Relaxed surfaces of Co2VSi (Fm-3m)

Miller indices refer to the conventional cell with roughly a = 5.6 Å. A slab's termination, or an adsorbate's site, needn't be the most stable one. Unless it was free, the lattice is the bulk crystal's, which may come from another functional.

A (110) slab (12 Co, 6 Si and 6 V atoms, net moment 14.5 μB), relaxed in r2SCAN:
24
Lattice="3.9812 0 0 0 5.6303 0 0 0 24.513" pbc="T T F"
V 0 0 7.209
Si 0 2.815 7.289
Co 1.991 1.478 7.427
Co 1.991 4.152 7.427
Si 1.991 0 9.219
V 1.991 2.815 9.248
Co 0 1.411 9.314
Co 0 4.22 9.314
V 0 0 11.258
Co 1.991 1.403 11.265
Si 0 2.815 11.264
Co 1.991 4.228 11.265
Si 1.991 0 13.249
Co 0 1.413 13.248
Co 0 4.218 13.248
V 1.991 2.815 13.255
Co 1.991 1.404 15.199
Co 1.991 4.226 15.199
V 0 0 15.265
Si 0 2.815 15.294
Co 0 1.337 17.086
Co 0 4.293 17.086
Si 1.991 0 17.224
V 1.991 2.815 17.304

A (111) slab (16 Co, 8 Si and 8 V atoms, net moment 14.2 μB), relaxed in r2SCAN:
32
Lattice="3.9812 0 0 0 6.8957 0 0 0 27.5626" pbc="T T F"
Si 0 2.267 7.536
Co 1.991 1.251 8.324
Co 0 4.523 8.299
V 1.991 3.471 8.767
V 0 6.883 8.785
Co 1.991 5.791 9.658
Co 0 2.27 9.87
Si 0 4.61 10.54
Si 1.991 1.134 10.564
Co 0 0.006 11.329
Co 1.991 3.439 11.34
V 1.991 5.737 12.11
V 0 2.307 12.182
Co 1.991 1.147 12.969
Co 0 4.599 12.978
Si 1.991 3.461 13.791
Si 0 6.882 13.771
Co 0 2.301 14.593
Co 1.991 5.744 14.585
V 1.991 1.141 15.38
V 0 4.606 15.452
Co 0 0.009 16.223
Co 1.991 3.442 16.234
Si 0 2.314 16.999
Si 1.991 5.734 17.023
Co 1.991 1.177 17.693
Co 0 4.552 17.905
V 1.991 3.46 18.778
V 0 6.873 18.796
Co 0 2.196 19.239
Co 1.991 5.82 19.263
Si 1.991 1.18 20.027

A (331) slab (32 Co, 16 Si and 16 V atoms, net moment 32.3 μB), relaxed in r2SCAN:
64
Lattice="7.9624 0 0 1.9906 8.6768 0 0 0 24.8934" pbc="T T F"
Si 3.985 2.633 7.47
Co 2.066 1.338 7.767
Co 5.893 1.329 7.775
V 5.958 8.614 7.921
V 1.992 8.581 7.956
Co 3.987 7.267 8.437
Co 7.943 7.257 8.428
Si 1.99 5.943 8.57
Si 5.968 5.937 8.601
V 1.984 3.27 9.032
V 5.977 3.267 9.04
Co 3.981 4.54 8.962
Co 7.958 4.586 9.013
Co 7.961 1.849 9.447
Co 3.982 1.764 9.653
Si 1.962 0.454 9.872
Si 6 0.455 9.873
Co 1.986 7.743 10.249
Co 5.979 7.783 10.23
V 3.988 6.378 10.501
V 7.957 6.375 10.508
Co 2.004 5.035 10.848
Co 5.961 5.025 10.883
Si 7.957 3.633 11.123
Si 3.987 3.65 11.152
Co 2 2.307 11.427
Co 5.962 2.308 11.444
V 3.983 0.923 11.838
V 7.961 0.95 11.759
Co 3.98 8.23 12.112
Co 7.964 8.238 12.123
Si 1.99 6.849 12.447
Si 5.973 6.851 12.446
Co 3.983 5.471 12.781
Co 7.961 5.463 12.77
V 1.989 4.101 13.055
V 5.973 4.074 13.134
Co 7.972 2.715 13.449
Co 3.972 2.717 13.467
Si 1.984 1.373 13.741
Si 5.977 1.39 13.77
Co 2.002 8.675 14.01
Co 5.959 8.665 14.045
V 3.975 7.322 14.392
V 7.968 7.326 14.386
Co 5.976 5.957 14.644
Co 1.984 5.917 14.664
Si 4.009 4.569 15.021
Si 7.934 4.569 15.02
Co 1.99 3.26 15.24
Co 5.973 3.174 15.446
Co 5.977 0.438 15.881
Co 1.991 0.483 15.932
V 3.988 1.753 15.861
V 7.957 1.756 15.853
Si 1.995 7.764 16.292
Si 5.972 7.758 16.323
Co 3.976 6.434 16.457
Co 7.981 6.444 16.466
V 5.971 5.12 16.937
V 2.005 5.086 16.972
Co 3.906 3.685 17.126
Co 8.041 3.694 17.118
Si 1.987 2.391 17.423

A (211) slab (18 Co, 9 Si and 9 V atoms, net moment 19 μB), relaxed in r2SCAN:
36
Lattice="3.9812 0 0 0 9.7519 0 0 0 23.7542" pbc="T T F"
V 0 6.611 7.305
Si 0 1.685 7.41
Co 0 4.04 7.445
Co 0 9.081 7.555
V 1.991 3.24 8.264
Co 1.991 5.741 8.429
Si 1.991 8.138 8.369
Co 1.991 0.889 8.479
V 0 0.001 9.557
Si 0 4.891 9.558
Co 0 7.318 9.636
Co 0 2.452 9.658
Si 1.991 1.623 10.731
Co 1.991 4.035 10.698
V 1.991 6.484 10.694
Co 1.991 8.934 10.732
Co 0 0.823 11.904
V 0 3.251 11.877
Co 0 5.678 11.85
Si 0 8.127 11.877
Si 1.991 4.879 13.023
Co 1.991 7.32 13.022
V 1.991 0.017 13.06
Co 1.991 2.467 13.056
Co 0 4.049 14.096
Co 0 8.935 14.118
Si 0 1.611 14.196
V 0 6.5 14.198
Co 1.991 0.76 15.326
Co 1.991 5.612 15.276
Si 1.991 8.115 15.385
V 1.991 3.261 15.49
Co 0 7.173 16.199
Co 0 2.461 16.309
Si 0 4.816 16.344
V 0 9.642 16.449
